Relaxed structures: amorphous SiO2/HfO2 with an oxide layer of 75% Cs and 25% Mo

Each slab has the added oxide between SiO2 below and HfO2 above. Learned potentials melted, quenched and relaxed it. DFT then relaxed only its middle, for up to 12 steps.

A slab (Cs6Hf24Mo2O105Si24), relaxed in r2SCAN:
161
Lattice="10.5 0 0 0 10.5 0 0 0 31" pbc="T T F"
O 7.79 6.24 5.484
O 4.939 6.402 5.536
O 10.41 6.859 5.474
O 6.233 4.165 5.709
O 9.533 4.225 5.814
O 0.733 9.463 5.846
O 2.525 7.428 5.859
O 2.498 0.951 6.024
Si 6.339 5.727 6.039
O 10.414 1.648 6.131
O 7.831 2.153 6.106
Si 9.263 5.832 6.067
Si 0.988 7.881 6.195
O 5.089 1.95 6.268
Si 1.001 0.464 6.472
Si 9.294 2.764 6.54
Si 6.422 2.822 6.577
Si 3.802 6.824 6.651
Si 3.625 1.691 6.936
O 2.949 3.075 7.423
O 6.349 5.993 7.646
O 4.55 7.909 7.616
O 3.467 5.588 7.684
O 9.305 6.053 7.691
O 0.857 7.606 7.797
O 1.061 4.887 8.034
O 0.977 0.293 8.078
O 7.126 8.416 8.121
O 3.947 0.714 8.169
O 9.174 3.035 8.164
O 6.599 3.22 8.164
Si 2.572 4.368 8.297
Si 0.24 6.236 8.427
Si 5.906 7.375 8.351
O 9.079 9.995 8.809
O 6.504 0.295 8.914
Si 7.905 3.385 9.141
Si 7.565 9.588 9.14
Si 4.968 0.568 9.396
Si 0.042 10.488 9.399
O 2.896 4.163 9.844
O 8.039 4.829 9.941
O 5.703 7.19 9.919
Cs 2.965 7.354 9.945
O 0.178 6.383 9.999
O 0.767 9.286 10.245
O 4.843 1.857 10.348
O 4.408 9.826 10.287
O 7.711 2.353 10.369
O 10.393 1.182 10.47
O 7.398 9 10.664
Si 6.408 7.823 11.244
Si 3.189 4.522 11.451
Si 8.083 5.264 11.53
Si 0.447 6.11 11.578
O 4.303 5.564 11.726
O 1.687 5.142 11.877
O 7.275 6.627 11.886
Si 1.016 9.09 11.855
Si 4.147 9.606 11.896
Si 4.653 1.962 11.96
Si 7.591 2.448 11.994
O 9.58 5.482 12.101
O 2.629 9.12 12.15
Si 10.35 1.298 12.162
O 3.566 3.108 12.238
O 5.3 8.5 12.24
O 0.611 7.574 12.252
O 7.622 4.017 12.431
O 4.187 0.542 12.612
O 8.744 1.499 12.561
O 6.136 2.068 12.584
O 0.192 10.212 12.634
O 0.778 2.338 12.816
Cs 0.483 4.655 14.799
Cs 4.636 4.887 15.028
Cs 2.193 0.323 15.141
O 3.489 7.536 15.204
O 1.007 7.484 16.388
O 10.487 1.66 16.581
O 2.374 2.939 16.602
Cs 8.398 8.026 16.704
Cs 7.595 2.25 16.827
Mo 2.712 7.521 16.771
O 3.279 5.949 17.475
O 3.137 9.099 17.548
O 6.941 10.22 17.481
Mo 0.979 2.67 17.621
O 10.432 4.17 17.618
O 1.181 1.261 18.932
O 4.944 0.93 19.201
O 8.658 1.016 19.311
O 1.715 3.672 19.306
O 5.083 3.738 19.34
O 8.473 6.218 19.276
O 8.417 3.73 19.429
O 1.457 6.207 19.371
O 5.166 6.208 19.391
O 5.109 8.91 19.402
O 8.678 8.98 19.375
Hf 6.796 10.264 19.36
O 1.464 9.161 19.527
Hf 3.449 10.053 19.536
Hf 3.351 5.14 19.603
Hf 10.203 5.075 19.652
Hf 10.235 10.293 19.817
Hf 6.786 5.016 19.871
Hf 4.978 2.307 20.775
O 3.144 1.171 20.885
O 6.746 1.277 20.934
Hf 8.496 2.33 20.879
Hf 1.564 2.403 20.918
Hf 1.5 7.621 20.892
Hf 5.121 7.614 20.93
Hf 8.514 7.649 20.903
O 3.293 6.508 21.062
O 10.236 6.508 21.127
O 10.353 1.234 21.214
O 3.285 3.767 21.305
O 10.331 3.794 21.25
O 6.843 6.434 21.277
O 3.355 8.994 21.301
O 6.833 8.973 21.313
O 6.752 3.731 21.4
O 10.248 9.009 21.407
O 1.546 2.603 23.012
O 5.044 2.602 23.012
O 8.545 2.602 23.014
O 1.543 7.852 23.014
O 5.045 7.852 23.016
O 8.545 7.852 23.016
O 1.548 5.128 23.206
O 5.044 5.127 23.209
O 8.546 5.126 23.212
O 1.546 10.378 23.209
O 5.047 10.377 23.208
O 8.544 10.376 23.213
Hf 3.296 4.013 23.497
Hf 6.794 4.014 23.497
Hf 10.296 4.014 23.497
Hf 3.295 9.264 23.497
Hf 6.795 9.263 23.502
Hf 10.296 9.263 23.5
Hf 1.547 1.35 24.596
Hf 5.046 1.348 24.596
Hf 8.545 1.349 24.597
Hf 1.547 6.598 24.596
Hf 5.045 6.598 24.598
Hf 8.546 6.598 24.598
O 3.297 0.201 25.022
O 6.794 0.201 25.027
O 10.296 0.201 25.023
O 3.295 2.641 24.969
O 6.791 2.64 24.968
O 10.296 2.64 24.967
O 10.299 5.448 25.022
O 3.296 5.45 25.025
O 6.794 5.452 25.022
O 3.292 7.891 24.968
O 6.795 7.891 24.973
O 10.296 7.888 24.971

A slab (Cs6Hf24Mo2O105Si24), relaxed in r2SCAN:
161
Lattice="10.5 0 0 0 10.5 0 0 0 31" pbc="T T F"
O 7.074 5.351 5.481
O 8.519 3.264 5.552
O 4.987 6.878 5.641
O 9.658 9.838 5.672
O 0.181 1.954 5.82
O 0.359 4.674 5.832
O 10.15 7.222 5.843
O 5.812 2.971 5.919
O 2.232 6.563 5.911
O 7.643 7.976 5.921
O 3.707 4.437 5.955
Si 7.146 3.866 6.149
Si 6.57 6.749 6.131
Si 9.993 3.36 6.243
Si 3.713 6.039 6.303
Si 9.18 8.419 6.348
Si 0.732 6.16 6.412
Si 0.029 0.477 6.472
O 3.584 1.677 6.564
Si 4.358 3.107 6.653
O 1.559 10.446 6.68
Si 2.772 0.63 7.522
O 6.54 6.491 7.72
O 7.267 3.893 7.774
O 9.779 0.637 7.916
O 9.819 3.483 7.855
O 3.912 6.239 7.907
O 0.684 6.24 8.042
O 9.44 8.628 7.967
O 3.672 9.899 8.124
O 4.418 3.445 8.223
Si 8.556 4.02 8.729
Si 5.299 6.483 8.731
O 2.139 1.494 8.751
Si 9.726 9.904 8.993
O 8.817 5.601 9.052
O 5.316 7.997 9.29
Si 10.331 6.112 9.393
Si 4.283 9.213 9.448
Si 4.454 3.927 9.763
O 5.333 5.328 9.859
O 0.514 10.244 9.916
O 8.447 9.924 9.984
O 8.406 3.145 10.085
Si 1.497 1.036 10.193
O 0.474 4.904 10.205
O 2.956 4.192 10.294
O 10.375 7.468 10.312
O 3.021 8.581 10.264
O 5.037 10.332 10.35
O 5.134 2.826 10.69
O 0.98 2.427 10.814
Si 1.52 3.967 10.963
O 2.399 0.365 11.377
Si 8.376 10.139 11.596
Si 8.48 2.788 11.684
Si 2.692 9.283 11.68
O 8.836 1.18 11.885
Si 10.467 7.83 11.91
Si 5.314 10.308 11.958
O 6.866 9.798 12.149
Si 5.434 2.797 12.317
O 1.443 8.464 12.328
O 9.367 8.999 12.251
O 7.057 3.006 12.38
O 9.425 3.88 12.407
O 1.441 4.445 12.506
O 4.107 9.305 12.546
O 5.157 1.212 12.7
O 10.174 6.467 12.72
O 4.715 3.848 13.205
Si 10.488 4.874 13.187
Cs 6.767 5.976 13.233
O 0.031 4.767 14.734
Cs 2.578 3.328 15.152
O 9.086 2.583 15.494
Cs 1.868 8.514 15.561
O 8.166 5.335 15.843
Mo 9.209 4.035 16.432
O 2.811 6.002 16.657
Cs 6.975 0.881 16.939
O 1.806 0.897 17.027
Cs 5.541 5.158 17.065
O 4.107 9.981 17.169
O 0.322 4.374 17.335
O 4.237 2.17 17.875
O 8.188 3.496 17.856
Mo 3.183 0.681 18.019
Hf 1.634 5.801 18.062
O 0.566 7.485 18.119
Cs 8.059 7.947 18.26
O 2.399 4.48 19.529
O 5.729 6.877 19.462
O 2.715 9.819 19.486
O 2.778 7.11 19.584
O 5.843 9.668 19.623
O 6.297 1.827 19.651
O 2.608 1.856 19.714
O 9.735 1.885 19.678
O 9.93 9.603 19.669
O 6.163 4.276 19.768
Hf 1.01 8.46 19.848
O 9.752 4.428 19.863
Hf 4.592 2.905 19.996
Hf 7.993 3.078 20.003
Hf 4.478 8.252 20.086
Hf 0.839 3.033 20.177
O 0.731 6.824 21.037
O 7.968 6.755 20.989
Hf 6.194 5.782 21.131
Hf 6.297 0.32 21.193
Hf 9.614 0.358 21.214
Hf 2.695 5.7 21.247
Hf 2.665 0.47 21.353
O 4.483 1.534 21.422
O 7.976 1.6 21.418
Hf 9.553 5.709 21.356
O 0.913 1.573 21.575
O 4.251 4.27 21.556
O 4.409 6.843 21.609
O 7.909 4.285 21.714
O 1.111 9.512 21.689
O 4.316 9.522 21.729
O 7.939 9.636 21.736
O 1.028 4.308 21.761
O 2.673 0.202 23.375
O 6.178 0.199 23.375
O 9.676 0.202 23.378
O 6.178 5.449 23.372
O 2.672 5.453 23.376
O 9.678 5.45 23.372
O 2.676 2.923 23.571
O 6.176 2.922 23.565
O 9.677 2.922 23.573
O 2.675 8.175 23.574
O 6.177 8.171 23.568
O 9.675 8.173 23.569
Hf 0.927 4.039 23.86
Hf 4.426 4.037 23.856
Hf 7.927 4.037 23.855
Hf 0.924 9.289 23.86
Hf 4.427 9.287 23.857
Hf 7.926 9.289 23.859
Hf 2.676 1.451 24.96
Hf 6.176 1.451 24.958
Hf 9.675 1.451 24.964
Hf 2.675 6.701 24.962
Hf 6.177 6.699 24.958
Hf 9.675 6.7 24.958
O 0.926 0.156 25.335
O 4.425 0.154 25.329
O 7.926 0.156 25.334
O 0.924 5.406 25.335
O 4.428 5.404 25.33
O 7.927 5.405 25.328
O 0.926 2.599 25.388
O 4.427 2.596 25.383
O 7.922 2.599 25.385
O 0.923 7.849 25.386
O 4.427 7.846 25.384
O 7.925 7.848 25.385

A slab (Cs6Hf24Mo2O105Si24), relaxed in r2SCAN:
161
Lattice="10.5 0 0 0 10.5 0 0 0 31" pbc="T T F"
O 1.726 0.815 5.494
O 8.563 4.352 5.548
O 8.873 7.211 5.628
O 9.904 9.843 5.615
O 4.494 1.259 5.693
O 7.326 1.817 5.818
O 9.898 2.016 5.853
O 2.766 3.223 5.875
O 5.592 3.574 6.099
Si 0.227 0.651 6.157
Si 2.967 1.622 6.186
Si 8.563 2.838 6.234
Si 8.208 5.837 6.204
O 6.58 5.995 6.157
Si 5.797 2.002 6.361
O 1.761 5.754 6.38
Si 9.53 8.482 6.443
Si 2.728 4.519 6.829
Si 5.654 4.928 6.965
O 0.451 7.987 6.997
O 4.114 5.325 7.09
Si 1.43 6.865 7.531
O 8.553 8.902 7.656
O 0.432 0.506 7.772
O 2.876 1.287 7.781
O 8.455 3.114 7.847
O 8.64 5.703 7.775
O 5.712 1.647 7.932
O 2.188 3.916 8.244
O 2.737 7.598 8.162
O 6.353 4.644 8.411
Si 7.969 4.474 8.621
Si 1.719 0.686 8.756
O 0.811 6.047 8.783
O 6.681 10.021 9.074
Si 8.082 9.222 9.154
Si 5.956 0.936 9.337
O 2.188 9.789 9.408
Si 1.646 4.826 9.453
Si 2.815 8.329 9.607
O 7.915 7.826 9.969
O 9.114 10.145 10.029
O 1.37 1.595 10.054
O 4.36 8.292 10.121
O 4.604 0.678 10.211
O 8.348 4.492 10.165
O 6.871 1.911 10.254
O 2.955 5.308 10.311
O 0.617 4.157 10.467
O 1.978 7.621 10.846
Si 2.651 6.299 11.575
Si 7.761 7.728 11.582
Si 9.253 10.285 11.649
Si 1.365 1.411 11.675
Si 4.732 8.202 11.719
Si 4.339 0.592 11.822
Si 8.228 4.669 11.766
Si 7.004 1.933 11.872
O 0.277 0.227 12.034
O 6.303 8.246 11.988
Si 0.619 4.246 12.093
O 7.792 6.196 12.065
O 8.226 0.913 12.234
O 2.885 1.175 12.173
O 8.852 8.787 12.233
O 7.263 3.474 12.321
O 3.997 6.861 12.284
O 4.21 9.58 12.382
O 5.59 1.399 12.509
O 0.997 2.74 12.52
O 9.62 4.533 12.539
O 1.63 5.46 12.518
Cs 0.945 8.281 14.532
O 2.912 6.361 15.05
O 0.081 5.852 15.24
Cs 7.985 7.005 15.425
O 5.31 7.603 15.425
O 0.3 3.245 15.838
Cs 3.095 3.204 15.845
Mo 3.93 7.009 16.305
Cs 6.645 3.58 16.522
Cs 0.19 0.511 16.593
Mo 0.087 4.786 16.635
Cs 6.336 10.287 16.574
O 3.243 8.468 17.115
O 8.912 8.759 17.127
O 8.887 5.064 17.225
O 8.298 1.656 17.303
O 4.389 5.691 17.426
O 1.636 5.114 17.464
O 4.58 3.228 18.936
O 4.571 0.019 19.016
O 9.921 3.463 18.994
O 10.023 6.791 18.994
Hf 8.782 8.644 19.043
O 2.037 0.026 19.076
O 2.113 3.204 19.123
O 7.406 6.884 19.062
O 7.331 10.271 19.118
O 9.843 10.489 19.07
Hf 8.583 1.674 19.215
O 7.35 3.53 19.163
Hf 3.225 4.963 19.232
O 2.457 6.934 19.239
Hf 3.223 8.854 19.304
Hf 8.736 5.169 19.425
Hf 3.422 1.629 19.618
O 4.891 8.416 20.309
O 4.891 5.322 20.36
Hf 0.685 3.364 20.625
Hf 5.975 3.424 20.578
Hf 0.804 6.9 20.577
Hf 0.637 10.446 20.636
Hf 6.044 10.358 20.591
Hf 6.21 6.915 20.666
O 10.173 8.616 20.707
O 10.064 1.695 20.865
O 10.129 5.162 20.917
O 7.301 1.634 20.971
O 4.837 1.667 20.992
O 2.166 5.058 20.993
O 2.173 8.763 21.045
O 2.096 1.624 21.143
O 7.383 5.161 21.107
O 7.329 8.653 21.124
O 0.964 3.399 22.741
O 6.214 3.399 22.747
O 0.962 6.901 22.742
O 6.212 6.902 22.747
O 0.961 10.399 22.742
O 6.21 10.4 22.747
O 3.493 3.4 22.94
O 8.741 3.401 22.944
O 3.491 6.9 22.941
O 8.739 6.903 22.945
O 3.489 10.401 22.941
O 8.739 10.401 22.944
Hf 2.379 1.651 23.225
Hf 7.628 1.651 23.232
Hf 2.38 5.149 23.225
Hf 7.629 5.151 23.231
Hf 2.377 8.65 23.225
Hf 7.626 8.652 23.234
Hf 4.965 3.399 24.331
Hf 10.217 3.4 24.328
Hf 4.962 6.899 24.331
Hf 10.215 6.901 24.328
Hf 4.962 10.4 24.332
Hf 10.215 10.4 24.328
O 6.259 1.65 24.704
O 1.01 1.651 24.696
O 1.011 5.148 24.696
O 6.259 5.15 24.701
O 1.01 8.651 24.699
O 6.258 8.65 24.706
O 3.817 1.651 24.754
O 9.07 1.651 24.757
O 3.818 5.15 24.755
O 9.071 5.153 24.756
O 3.817 8.65 24.753
O 9.07 8.652 24.757

A slab (Cs6Hf24Mo2O105Si24), relaxed in r2SCAN:
161
Lattice="10.5 0 0 0 10.5 0 0 0 30" pbc="T T F"
O 9.453 1.031 5.015
O 2.692 1.472 5.027
O 0.976 9.902 5.007
O 3.265 4.152 5.25
O 9.105 8.671 5.214
O 3.424 9.337 5.2
O 4.354 6.725 5.273
O 8.498 3.562 5.396
Si 9.963 10.041 5.527
O 0.69 3.065 5.645
Si 2.359 10.477 5.622
O 5.934 4.643 5.685
O 8.193 6.123 5.74
Si 9.647 2.476 5.81
Si 2.338 2.895 5.778
Si 4.397 5.188 5.888
Si 4.208 8.184 6.02
Si 7.524 4.675 6.125
Si 8.807 7.499 6.347
O 5.645 8.907 6.299
O 9.979 10.101 7.149
O 10.143 7.243 7.21
O 2.252 0.192 7.254
O 2.799 2.696 7.334
O 9.347 2.107 7.373
O 3.351 7.867 7.373
O 7.481 0.161 7.5
O 3.961 5.355 7.456
O 7.769 8.031 7.454
Si 6.704 9.219 7.484
O 7.533 4.379 7.711
Si 9.003 0.622 7.93
Si 2.952 1.328 8.199
Si 3.072 6.487 8.209
O 1.5 6.109 8.342
O 4.458 0.77 8.462
Si 0.23 7.064 8.696
O 5.975 9.135 8.913
Si 7.656 4.037 9.286
O 9.37 0.525 9.471
O 9.26 3.933 9.593
O 0.786 8.354 9.554
Si 5.001 10.239 9.572
O 2.378 1.628 9.666
O 9.568 6.5 9.694
O 3.537 6.699 9.724
O 7.133 2.565 9.815
O 6.744 5.197 10.016
O 3.838 9.362 10.244
O 1.391 3.807 10.652
O 5.723 0.523 10.759
Si 10.297 3.728 10.832
Si 3.753 7.859 10.806
Si 9.624 0.735 11.043
Si 6.832 1.621 11.123
Si 2.482 2.557 11.059
O 3.963 3.32 11.208
Si 0.818 8.588 11.177
Si 9.314 6.433 11.316
O 10.009 2.252 11.446
Si 6.302 6.061 11.355
O 5.193 7.326 11.423
O 0.165 10.064 11.521
O 8.103 0.708 11.677
O 7.767 6.707 11.743
O 2.338 8.095 11.684
O 9.816 4.957 11.835
O 10.297 7.562 11.937
O 2.127 1.732 12.325
O 6.264 2.502 12.335
O 5.677 5.015 12.399
Si 4.943 3.519 12.54
Cs 2.358 5.601 13.744
O 4.274 3.356 13.938
Cs 3.728 0.377 14.187
Cs 8.588 3.526 14.31
Cs 8.512 9.747 14.573
O 8.585 6.628 14.761
O 0.562 7.907 15.15
O 0.279 5.131 15.736
Mo 9.996 6.694 15.803
O 6.816 3.608 16.372
O 6.104 10.076 16.378
Cs 6.253 6.8 16.616
O 3.142 6.394 16.755
Cs 3.807 3.293 17.025
O 9.364 7.147 17.466
O 8.764 10.047 17.591
Hf 6.892 10.383 18.015
Hf 7.307 3.432 18.135
O 8.923 2.073 18.392
Mo 2.96 6.887 18.403
O 8.821 4.792 18.64
O 4.133 8.275 18.557
O 1.252 7.314 18.688
O 6.244 1.687 18.894
O 6.103 4.814 19.006
O 1.157 9.771 18.977
Hf 9.911 0.132 19.124
O 3.315 5.384 19.284
Hf 9.805 6.514 19.348
O 0.74 1.801 19.4
O 0.68 4.902 19.378
O 6.492 8.844 19.357
Hf 9.896 3.334 19.68
O 9.573 8.605 20.004
O 8.228 0.22 20.489
Hf 4.548 8.719 20.539
O 8.162 6.616 20.606
O 8.067 3.33 20.669
O 2.976 7.479 20.714
Hf 1.301 8.695 20.665
O 2.917 3.156 20.805
Hf 6.691 5.146 20.811
O 3.082 10.169 20.797
Hf 2 1.404 20.924
Hf 6.775 1.698 20.894
Hf 1.983 4.893 20.91
Hf 7.72 8.673 20.918
O 0.478 6.78 21.263
O 5.687 7.047 21.311
O 5.687 3.383 21.408
O 0.446 3.454 21.433
O 5.761 10.318 21.371
O 0.444 10.486 21.395
O 6.93 1.65 22.993
O 1.679 1.65 22.992
O 1.679 5.144 22.99
O 6.928 5.146 22.994
O 1.677 8.649 22.987
O 6.926 8.648 22.992
O 4.401 1.645 23.181
O 9.651 1.653 23.188
O 4.4 5.142 23.186
O 9.649 5.148 23.186
O 4.399 8.644 23.184
O 9.649 8.649 23.188
Hf 0.269 3.401 23.476
Hf 5.519 3.394 23.474
Hf 0.264 6.898 23.471
Hf 5.514 6.894 23.475
Hf 0.265 10.4 23.474
Hf 5.516 10.395 23.474
Hf 2.933 1.644 24.575
Hf 8.182 1.649 24.579
Hf 2.93 5.142 24.575
Hf 8.181 5.146 24.578
Hf 2.928 8.643 24.572
Hf 8.178 8.647 24.578
O 1.634 6.899 24.943
O 6.883 6.901 24.95
O 1.635 10.395 24.947
O 6.884 10.398 24.95
O 1.638 3.398 24.951
O 4.08 3.391 25
O 6.887 3.398 24.951
O 9.33 3.4 25.004
O 4.075 6.892 24.999
O 9.326 6.896 25
O 4.077 10.394 24.997
O 9.326 10.399 24.999

A slab (Cs6Hf24Mo2O105Si24), relaxed in r2SCAN:
161
Lattice="10.5 0 0 0 10.5 0 0 0 31" pbc="T T F"
O 9.097 1.572 5.384
O 8.231 4.339 5.473
O 7.171 6.848 5.474
O 8.261 9.441 5.53
O 0.413 10.182 5.774
Si 9.341 0.075 6.035
O 5.529 4.785 6.145
O 3.192 10.084 6.125
Si 8.939 3.014 6.176
Si 7.1 5.345 6.155
Si 7.196 8.347 6.162
O 5.653 8.899 6.18
O 5.599 0.946 6.359
O 2.897 3.779 6.598
O 10.487 3.394 6.687
Si 4.717 10.113 6.745
Si 1.708 10.411 6.757
O 1.726 1.472 7.196
O 7.702 2.66 7.2
Si 4.393 4.19 7.203
Si 1.526 3.075 7.261
Si 6.295 1.896 7.497
O 9.164 0.213 7.653
O 7.541 5.536 7.714
O 7.702 8.119 7.692
O 5.116 2.912 7.899
O 1.435 9.415 8.014
O 4.138 5.215 8.436
O 4.487 10.1 8.354
O 6.744 0.899 8.688
Si 7.386 6.855 8.658
O 1.603 3.578 8.794
Si 8.28 0.438 8.973
O 5.848 6.997 9.157
Si 1.558 9.307 9.601
O 9.011 1.707 9.66
Si 4.976 5.754 9.709
O 8.428 6.72 9.87
Si 4.385 10.055 9.978
O 8.177 9.767 10.083
O 0.745 8.039 10.195
O 3.059 9.126 10.17
O 0.884 0.137 10.266
Si 1.269 3.81 10.34
O 5.98 4.6 10.305
O 4.023 0.982 10.693
O 5.656 9.442 10.711
O 10.228 3.641 10.782
O 1.679 5.304 10.761
O 4.056 6.33 10.897
Si 9.21 2.412 11.075
O 2.226 2.818 11.144
Si 7.142 9.614 11.399
Si 8.376 6.839 11.48
O 7.794 3.005 11.602
Si 6.792 4.271 11.678
Si 3.111 1.677 11.835
Si 2.758 5.938 11.77
Si 0.612 7.847 11.799
Si 0.627 0.286 11.867
O 7.505 8.092 11.961
O 9.965 1.386 12.114
O 7.703 5.529 12.118
O 9.86 6.898 12.124
O 1.979 7.218 12.427
O 2.045 0.673 12.546
O 0.282 9.306 12.477
O 7.295 0.136 12.56
O 5.75 4.117 12.885
O 3.942 2.353 13.03
O 3.217 4.957 12.959
Si 4.278 3.857 13.58
Cs 6.892 1.907 14.812
Cs 6.414 6.366 14.866
Cs 8.884 9.209 14.896
O 4.376 4.001 15.127
O 9.662 3.306 15.389
O 4.577 8.31 15.616
O 9.635 6.008 15.729
Cs 2.283 6.398 15.749
Mo 9.44 4.514 16.573
O 7.533 4.553 16.83
O 0.628 8.763 16.814
O 5.928 0.23 17.244
Cs 3.08 2.773 17.318
Hf 4.618 9.093 17.261
O 0.471 1.081 17.356
O 2.894 10.292 17.488
O 0.445 4.435 17.692
Mo 1.166 10.039 17.813
O 8.814 10.302 18.164
O 8.838 2.948 18.256
O 3.688 7.758 18.451
O 6.373 8.302 18.472
Hf 7.405 4.432 18.827
Hf 6.93 10.208 18.783
O 8.898 5.679 18.933
Hf 9.549 1.39 19.158
O 5.86 5.714 19.414
O 0.71 10.036 19.622
Hf 10.39 4.59 19.696
O 6.129 3.051 19.772
O 5.101 9.903 19.82
O 0.56 2.594 19.933
O 0.979 6.214 19.919
Hf 4.919 7.576 19.925
O 7.922 1.022 20.304
O 3.183 3.274 20.431
Hf 4.759 4.386 20.562
O 8.559 3.822 20.743
O 3.78 6.09 20.949
O 3.001 8.554 21.168
Cs 8.37 7.49 21.292
Hf 7.161 2.583 21.526
O 2.914 0.74 21.568
Hf 1.755 2.562 21.575
Hf 1.921 6.511 21.559
Hf 1.435 9.795 21.559
Hf 4.582 10.037 21.671
O 0.955 4.525 21.921
O 5.543 8.224 21.904
O 0.429 1.001 22.091
O 5.793 1.083 22.112
O 5.871 4.189 22.115
O 0.6 8.017 22.102
O 1.885 2.763 23.726
O 7.135 2.757 23.732
O 1.884 6.261 23.73
O 7.134 6.261 23.731
O 1.883 9.759 23.725
O 7.135 9.767 23.732
O 4.607 2.76 23.925
O 9.857 2.762 23.923
O 4.608 6.26 23.925
O 9.856 6.261 23.924
O 4.607 9.762 23.921
O 9.856 9.761 23.921
Hf 0.471 1.012 24.207
Hf 5.724 1.011 24.217
Hf 0.472 4.512 24.213
Hf 5.721 4.51 24.215
Hf 0.472 8.011 24.211
Hf 5.722 8.012 24.212
Hf 3.135 2.759 25.313
Hf 8.387 2.76 25.316
Hf 3.136 6.259 25.314
Hf 8.386 6.261 25.315
Hf 3.135 9.759 25.311
Hf 8.387 9.761 25.315
O 1.841 1.012 25.68
O 4.282 1.008 25.739
O 7.092 1.014 25.695
O 9.535 1.01 25.736
O 1.841 4.511 25.688
O 4.283 4.509 25.739
O 7.092 4.512 25.688
O 9.534 4.511 25.739
O 1.841 8.015 25.686
O 4.282 8.01 25.736
O 7.092 8.014 25.686
O 9.534 8.011 25.739

A slab (Cs6Hf24Mo2O105Si24), relaxed in r2SCAN:
161
Lattice="10.5 0 0 0 10.5 0 0 0 31" pbc="T T F"
O 8.393 4.509 5.366
O 8.244 7.063 5.356
O 7.973 9.884 5.44
O 0.347 5.81 5.577
O 7.394 2.097 5.708
O 5.726 4.216 5.84
O 3.001 4.612 5.87
Si 9.213 5.822 5.892
O 9.852 1.128 6.044
Si 7.237 3.66 6.144
Si 8.248 0.815 6.216
Si 8.273 8.459 6.197
O 0.649 3.451 6.287
Si 1.443 4.853 6.38
O 4.195 2.248 6.477
Si 4.308 3.884 6.564
O 9.821 8.393 6.634
Si 0.405 1.994 6.924
O 1.873 1.411 7.175
O 1.326 9.439 7.444
O 9.158 5.789 7.519
Si 3.43 1.327 7.564
O 7.431 8.527 7.612
O 3.8 10.243 7.669
O 7.784 0.582 7.77
O 7.485 3.846 7.757
O 1.698 5.361 7.911
Si 0.031 8.687 8.036
O 4.382 4.26 8.168
O 3.086 7.684 8.231
O 10.147 2.132 8.319
Si 2.68 9.255 8.291
Si 8.338 4.94 8.615
Si 7.905 9.722 8.651
Si 1.965 6.646 8.85
O 0.535 7.417 8.907
O 3.798 1.893 9.036
O 9.495 9.501 8.98
Si 4.398 3.362 9.54
O 9.336 4.241 9.645
O 7.346 5.762 9.62
Si 10.109 2.831 9.765
O 2.58 9.619 9.861
O 6.911 9.737 9.863
O 1.071 3.289 10.231
O 5.862 3.663 10.225
O 2.032 5.952 10.325
O 9.306 1.799 10.692
O 3.462 3.854 10.741
Si 6.5 5.045 10.855
Si 1.978 4.423 10.976
Si 3.346 9.678 11.305
O 4.794 10.489 11.294
O 5.455 6.13 11.433
Si 6.339 9.966 11.355
Cs 9.419 7.515 11.809
O 3.777 8.17 11.752
O 7.582 4.686 12.039
O 7.412 0.442 12.055
Si 8.866 1.19 12.132
O 6.38 8.516 12.064
O 2.253 10.381 12.232
Si 5.144 7.44 12.4
O 9.994 0.096 12.532
O 1.538 4.479 12.509
O 8.612 2.45 13.106
Si 0.996 0.125 13.309
Si 7.544 3.664 13.327
O 6.027 3.102 13.397
O 1.099 1.658 13.771
O 5.014 7.266 13.942
Hf 2.119 3.309 14.124
O 3.815 4.521 14.23
Cs 2.142 6.886 14.208
O 3.757 2.079 14.403
O 1.093 9.483 14.382
Si 4.831 3.301 14.52
O 7.959 4.321 14.752
Cs 4.504 9.986 15.112
O 1.311 3.886 15.789
O 5.561 3.437 15.945
O 8.903 9.562 15.887
O 7.027 1.206 16.061
Hf 7.53 3.18 16.389
Cs 8.834 6.64 16.69
O 9.383 2.498 16.76
Mo 7.853 10.386 16.957
Cs 4.857 6.088 17.103
Cs 1.106 9.864 17.135
O 1.847 6.827 17.23
O 6.598 9.213 17.371
Hf 0.628 3.116 17.489
O 2.272 2.074 18.083
O 7.238 4.116 18.09
O 8.684 0.116 18.546
O 0.29 4.706 18.677
Mo 1.508 6.665 18.916
O 10.376 7.493 18.964
O 0.092 1.814 19.139
O 6.151 0.743 19.243
O 7.792 7.677 19.295
O 2.671 5.311 19.399
O 2.365 8.058 19.64
O 5.086 8.152 19.642
Hf 6.755 9.294 19.669
Hf 2.003 1.58 19.991
Hf 7.115 4.211 20.046
O 5.456 5.327 20.261
Hf 9.326 0.94 20.403
O 8.578 5.472 20.412
O 3.32 0.043 20.539
O 3.614 2.755 20.545
O 8.679 2.858 20.532
Hf 10.24 4.288 20.66
Hf 9.186 7.475 20.674
Hf 5.056 1.231 20.775
O 0.645 0.1 20.95
O 8.496 9.621 20.899
Hf 3.763 4.824 21.009
Hf 3.884 8.544 21.024
O 0.491 6.145 21.134
O 6.136 2.855 21.241
O 1.146 2.916 21.312
O 5.761 9.868 21.481
O 3.091 6.697 21.79
O 8.003 7.213 22.333
O 10.381 8.242 22.476
O 9.902 4.185 22.727
O 4.737 4.616 22.826
O 7.368 1.234 22.934
O 7.266 4.681 22.944
O 4.805 8.086 22.95
Hf 0.662 10.146 22.9
O 4.755 1.236 22.985
O 10.075 1.339 22.963
O 1.983 4.709 23.168
Hf 1.314 6.705 23.151
Hf 6.245 2.962 23.321
Hf 0.913 2.907 23.428
Hf 6.351 6.496 23.351
O 2.055 1.05 23.493
O 2.077 8.653 23.698
Hf 6.152 10.175 23.664
Hf 8.926 7.917 24.023
O 6.95 8.444 24.153
Hf 8.837 4.609 24.346
O 10.23 6.342 24.359
Hf 8.705 1.296 24.499
Hf 3.531 4.712 24.471
O 9.665 9.817 24.461
Hf 3.631 1.432 24.632
Hf 3.771 8.058 24.608
O 7.599 3.048 24.829
O 7.8 6.283 24.848
O 4.878 3.033 24.861
O 4.956 6.324 24.87
O 2.502 6.467 24.912
O 2.4 3.042 25.033
O 10.074 2.966 24.981
O 4.332 10.013 25.056
O 7.089 0.353 25.239
